Relaxed structures from a DFT study of the aqueous cleavage of the Ge-Ge bond of Ge(GeH3)2F-GeH3 (a cluster model of germanium) by HF; 3 further explicit waters

They can include metastable forms and fragments. Learned potentials proposed many of the starting structures.

The reactants' complex (2 F, 4 Ge, 16 H and 3 O atoms, singlet), relaxed in B3LYP-D4 in a continuum of water:
25
pbc="F F F"
F -1.644 0.375 -1.093
Ge -1.5 0.28 0.757
Ge 0.089 -1.556 1.102
Ge -3.799 -0.221 1.425
Ge -0.716 2.517 1.363
F 1.47 -1.467 -3.185
O 0.686 0.664 -2.426
O 3.308 -1.63 -1.112
O 2.536 0.954 -0.496
H 0.294 -2.294 -0.233
H -0.489 -2.534 2.143
H 1.438 -1.017 1.61
H -3.843 -0.353 2.959
H -4.254 -1.547 0.785
H -4.742 0.913 0.98
H 0.676 2.79 0.765
H -1.711 3.575 0.85
H -0.635 2.595 2.9
H 2.873 0.03 -0.599
H 1.326 0.876 -1.69
H -0.19 0.571 -1.989
H 2.686 -1.709 -1.866
H 2.956 -2.234 -0.441
H 1.095 -0.545 -2.873
H 2.089 0.967 0.365

The products' complex (2 F, 4 Ge, 16 H and 3 O atoms, singlet), relaxed in B3LYP-D4 in a continuum of water:
25
pbc="F F F"
F -1.181 -1.869 1.384
Ge -1.142 -0.832 -0.127
Ge 1.008 -1.438 -1.14
Ge -3.435 -1.027 -0.966
Ge 1.64 -0.855 3.209
F -1.005 0.723 0.812
O -1.061 0.9 -2.144
O 1.131 2.526 -1.897
O 1.276 2.262 0.835
H 1.568 -2.649 -0.378
H 1.971 -0.247 -1.056
H 0.732 -1.808 -2.607
H -3.375 -1.664 -2.363
H -4.238 -1.914 -0.001
H -4.042 0.383 -1.045
H 2.837 -0.457 4.093
H 0.401 -0.055 3.644
H 1.969 -0.545 1.741
H 1.29 2.453 -0.923
H 1.371 -2.361 3.371
H -1.821 1.499 -2.09
H -0.269 1.492 -2.079
H 1.897 2.096 -2.308
H 2.001 1.686 1.122
H 0.478 1.699 0.912

An intermediate (2 F, 4 Ge, 16 H and 3 O atoms, singlet), relaxed in B3LYP-D4 in a continuum of water:
25
pbc="F F F"
F -0.745 -2.496 -0.338
Ge -0.421 -0.541 -0.612
Ge -1.737 -0.391 -2.663
Ge 1.989 -0.901 -0.778
Ge -1.476 0.012 1.518
F -2.969 -3.426 -0.343
O 2.15 0.603 2.719
O 1.467 2.686 1.052
O -0.096 1.786 -0.924
H -1.978 -1.8 -3.238
H -0.983 0.46 -3.704
H -3.098 0.275 -2.374
H 2.279 -1.817 -1.984
H 2.745 0.428 -0.957
H 2.495 -1.603 0.5
H -0.692 -0.655 2.669
H -1.528 1.531 1.757
H -2.911 -0.555 1.521
H -2.066 -3.041 -0.342
H 1.342 0.13 2.98
H 1.7 1.941 1.66
H 0.387 1.959 -1.748
H 1 3.328 1.608
H 2.658 -0.055 2.218
H 0.488 2.142 -0.196
